Relaxed point defects in Bi3TeS2 (P-3m1)

Each is one defect in a periodic cell, named by the atoms that it adds and removes. Nearby atoms may have rearranged, and its site needn't be the most stable one. Unless it was free, the lattice is the bulk crystal's, which may come from another functional.

One Bi vacancy (Bi41S28Te14), relaxed in r2SCAN+D4:
83
Lattice="-8.3842 -7.2609 0 -2.0961 10.8914 0 -12.5763 -7.2609 -23.9892" pbc="T T T"
S -18.868 -8.462 -22.594
S -14.679 -8.46 -22.592
S -20.969 -4.834 -22.593
S -16.775 -4.833 -22.593
S -12.581 -4.833 -22.594
S -18.869 -1.206 -22.596
S -14.674 -1.201 -22.592
Bi -18.87 -10.883 -21.282
Bi -16.775 -7.251 -21.28
Bi -12.582 -7.252 -21.279
Bi -18.87 -3.623 -21.28
Bi -14.679 -3.623 -21.281
Bi -16.775 0.008 -21.286
Bi -12.581 0.009 -21.281
S -16.772 -9.683 -19.477
S -18.867 -6.041 -19.475
S -14.682 -6.026 -19.466
S -10.494 -6.047 -19.468
S -16.771 -2.412 -19.48
S -12.569 -2.417 -19.47
S -14.68 1.224 -19.474
Bi -14.682 -8.458 -17.734
Bi -16.786 -4.821 -17.721
Bi -12.58 -4.83 -17.721
Bi -18.869 -1.203 -17.734
Bi -14.677 -1.195 -17.744
Bi -10.475 -1.191 -17.728
Bi -12.584 2.423 -17.716
Te -12.586 -7.263 -15.903
Te -16.758 -7.233 -15.895
Te -14.688 -3.607 -15.912
Te -10.469 -3.607 -15.911
Te -16.772 0.01 -15.918
Te -12.578 -0.015 -15.9
Te -10.511 3.648 -15.883
Bi -10.694 -5.836 -12.876
Bi -10.513 1.161 -12.867
Bi -8.476 4.799 -12.865
Bi -14.344 -5.848 -12.825
Bi -12.603 -2.958 -12.835
Bi -8.33 -2.283 -12.833
Bi -14.601 1.11 -12.844
Bi -14.522 -8.359 -11.098
Bi -8.474 -4.766 -11.127
Bi -14.631 -1.399 -11.135
Bi -10.621 -1.336 -11.13
Bi -8.307 2.341 -11.145
Bi -12.59 2.565 -11.149
Te -12.568 -7.242 -8.074
Te -10.495 -3.645 -8.078
Te -6.281 -3.633 -8.11
Te -12.579 0.006 -8.089
Te -8.391 -0.013 -8.09
Te -10.473 3.628 -8.084
Te -6.275 3.61 -8.083
Bi -10.476 -6.053 -6.256
Bi -12.577 -2.424 -6.266
Bi -8.379 -2.43 -6.274
Bi -4.193 -2.423 -6.27
Bi -10.479 1.205 -6.261
Bi -6.289 1.205 -6.263
Bi -8.378 4.84 -6.273
S -8.355 -4.843 -4.511
S -10.466 -1.212 -4.522
S -6.299 -1.234 -4.511
S -12.578 2.402 -4.517
S -8.391 2.43 -4.519
S -4.193 2.42 -4.526
S -6.295 6.067 -4.513
Bi -10.484 -3.627 -2.71
Bi -6.286 -3.633 -2.716
Bi -8.388 -0.011 -2.712
Bi -4.182 -0.002 -2.709
Bi -10.466 3.628 -2.711
Bi -6.288 3.62 -2.709
Bi -4.193 7.268 -2.712
S -8.393 -2.418 -1.396
S -4.179 -2.415 -1.394
S -10.477 1.208 -1.398
S -6.283 1.21 -1.4
S -2.1 1.211 -1.401
S -8.38 4.826 -1.393
S -4.188 4.832 -1.4

One Te vacancy (Bi42S28Te13), relaxed in r2SCAN+rVV10:
83
Lattice="-8.386 -7.2625 0 -2.0965 10.8937 0 -12.579 -7.2625 -23.6839" pbc="T T T"
S -20.971 -4.777 -22.366
S -18.807 -8.46 -22.312
S -14.734 -8.452 -22.324
S -16.773 -4.876 -22.296
S -12.607 -4.841 -22.342
S -18.853 -1.205 -22.336
S -14.711 -1.246 -22.342
Bi -12.532 -7.217 -21.073
Bi -18.836 -10.853 -20.973
Bi -16.733 -7.312 -21.019
Bi -18.902 -3.609 -21.032
Bi -14.678 -3.639 -21.017
Bi -16.799 -0.041 -20.984
Bi -12.628 -0.049 -21.005
S -10.473 -6.063 -19.25
S -12.536 -2.358 -19.27
S -16.803 -9.728 -19.227
S -14.668 -6.017 -19.199
S -16.775 -2.392 -19.215
S -14.629 1.15 -19.249
S -19.096 -5.971 -19.107
Bi -12.587 2.396 -17.574
Bi -14.647 -1.235 -17.488
Bi -14.405 -8.232 -17.426
Bi -12.662 -5.252 -17.405
Bi -16.801 -4.822 -17.425
Bi -10.488 -1.309 -17.443
Bi -18.83 -1.16 -17.445
Te -16.687 -7.279 -15.693
Te -14.639 -3.713 -15.684
Te -10.533 -3.73 -15.658
Te -12.571 0 -15.664
Te -16.694 0.094 -15.692
Te -10.524 3.636 -15.654
Bi -16.754 -2.42 -12.848
Bi -8.38 -2.408 -12.763
Bi -14.613 -6.089 -12.732
Bi -10.545 -6.09 -12.748
Bi -12.564 -2.434 -12.733
Bi -10.477 1.201 -12.746
Bi -14.664 1.278 -12.743
Bi -8.38 -4.878 -11.068
Bi -14.7 -1.191 -11.038
Bi -10.468 -1.217 -10.969
Bi -8.351 2.442 -11.039
Bi -12.572 -4.836 -10.929
Bi -6.299 -1.233 -10.942
Bi -12.55 2.41 -10.944
Te -12.584 -7.258 -7.996
Te -10.48 -3.626 -7.994
Te -6.298 -3.631 -7.987
Te -12.586 0.003 -7.993
Te -8.392 0.012 -7.995
Te -10.481 3.638 -7.989
Te -6.296 3.645 -7.991
Bi -10.485 -6.046 -6.172
Bi -12.581 -2.416 -6.171
Bi -8.391 -2.411 -6.169
Bi -4.198 -2.416 -6.173
Bi -10.487 1.216 -6.168
Bi -6.295 1.217 -6.17
Bi -8.39 4.847 -6.166
S -8.401 -4.832 -4.437
S -10.484 -1.202 -4.427
S -6.299 -1.186 -4.436
S -12.584 2.424 -4.43
S -8.393 2.416 -4.432
S -4.192 2.426 -4.431
S -6.281 6.058 -4.436
Bi -10.483 -3.627 -2.633
Bi -6.294 -3.623 -2.64
Bi -8.388 0.012 -2.63
Bi -4.199 0.008 -2.638
Bi -10.49 3.638 -2.634
Bi -6.29 3.64 -2.636
Bi -4.2 7.267 -2.634
S -8.379 -2.415 -1.316
S -4.203 -2.419 -1.328
S -10.494 1.225 -1.31
S -6.291 1.22 -1.317
S -2.102 1.214 -1.324
S -4.201 4.84 -1.32
S -8.388 4.863 -1.329

One Bi vacancy (Bi41S28Te14), relaxed in r2SCAN+rVV10:
83
Lattice="-8.386 -7.2625 0 -2.0965 10.8937 0 -12.579 -7.2625 -23.6839" pbc="T T T"
S -18.872 -8.475 -22.333
S -14.682 -8.469 -22.329
S -20.971 -4.841 -22.331
S -16.777 -4.842 -22.33
S -12.583 -4.843 -22.329
S -18.872 -1.216 -22.332
S -14.678 -1.209 -22.33
Bi -18.874 -10.894 -21.017
Bi -16.777 -7.261 -21.016
Bi -12.583 -7.262 -21.016
Bi -18.875 -3.633 -21.015
Bi -14.682 -3.633 -21.016
Bi -16.776 -0.003 -21.023
Bi -12.582 -0.001 -21.017
S -16.779 -9.692 -19.214
S -18.874 -6.053 -19.216
S -10.497 -6.064 -19.206
S -14.687 -6.036 -19.208
S -16.768 -2.418 -19.218
S -12.566 -2.424 -19.21
S -14.682 1.211 -19.217
Bi -14.685 -8.475 -17.492
Bi -16.793 -4.833 -17.468
Bi -12.583 -4.842 -17.472
Bi -18.874 -1.215 -17.484
Bi -14.678 -1.206 -17.491
Bi -10.474 -1.205 -17.465
Bi -12.584 2.402 -17.465
Te -12.588 -7.281 -15.66
Te -14.696 -3.621 -15.66
Te -10.471 -3.626 -15.653
Te -16.775 -0.001 -15.667
Te -16.75 -7.244 -15.639
Te -12.578 -0.034 -15.631
Te -10.52 3.639 -15.63
Bi -10.784 -5.862 -12.697
Bi -14.248 -5.824 -12.676
Bi -12.637 -2.794 -12.687
Bi -8.337 -2.308 -12.696
Bi -14.605 1.14 -12.708
Bi -10.456 1.187 -12.726
Bi -8.505 4.817 -12.701
Bi -14.54 -8.35 -10.972
Bi -8.529 -4.777 -10.968
Bi -14.678 -1.341 -10.974
Bi -10.597 -1.303 -10.987
Bi -8.246 2.356 -10.995
Bi -12.563 2.538 -11.005
Te -6.291 -3.628 -8.061
Te -12.57 -7.24 -8.027
Te -10.505 -3.641 -8.022
Te -12.583 0.007 -8.034
Te -8.394 -0.01 -8.036
Te -10.471 3.629 -8.037
Te -6.27 3.616 -8.028
Bi -10.477 -6.054 -6.204
Bi -12.581 -2.42 -6.204
Bi -8.386 -2.427 -6.218
Bi -4.198 -2.418 -6.22
Bi -10.482 1.209 -6.206
Bi -6.289 1.206 -6.209
Bi -8.379 4.844 -6.223
S -8.359 -4.844 -4.465
S -10.469 -1.208 -4.472
S -6.299 -1.228 -4.466
S -12.586 2.406 -4.471
S -8.393 2.433 -4.475
S -4.192 2.418 -4.478
S -6.301 6.073 -4.465
Bi -10.485 -3.627 -2.667
Bi -6.287 -3.632 -2.673
Bi -8.391 -0.008 -2.669
Bi -4.185 0 -2.666
Bi -10.471 3.631 -2.669
Bi -6.29 3.624 -2.668
Bi -4.196 7.271 -2.668
S -8.396 -2.416 -1.351
S -10.481 1.21 -1.354
S -6.285 1.214 -1.355
S -2.099 1.212 -1.356
S -4.19 4.834 -1.356
S -4.182 -2.415 -1.348
S -8.383 4.83 -1.35
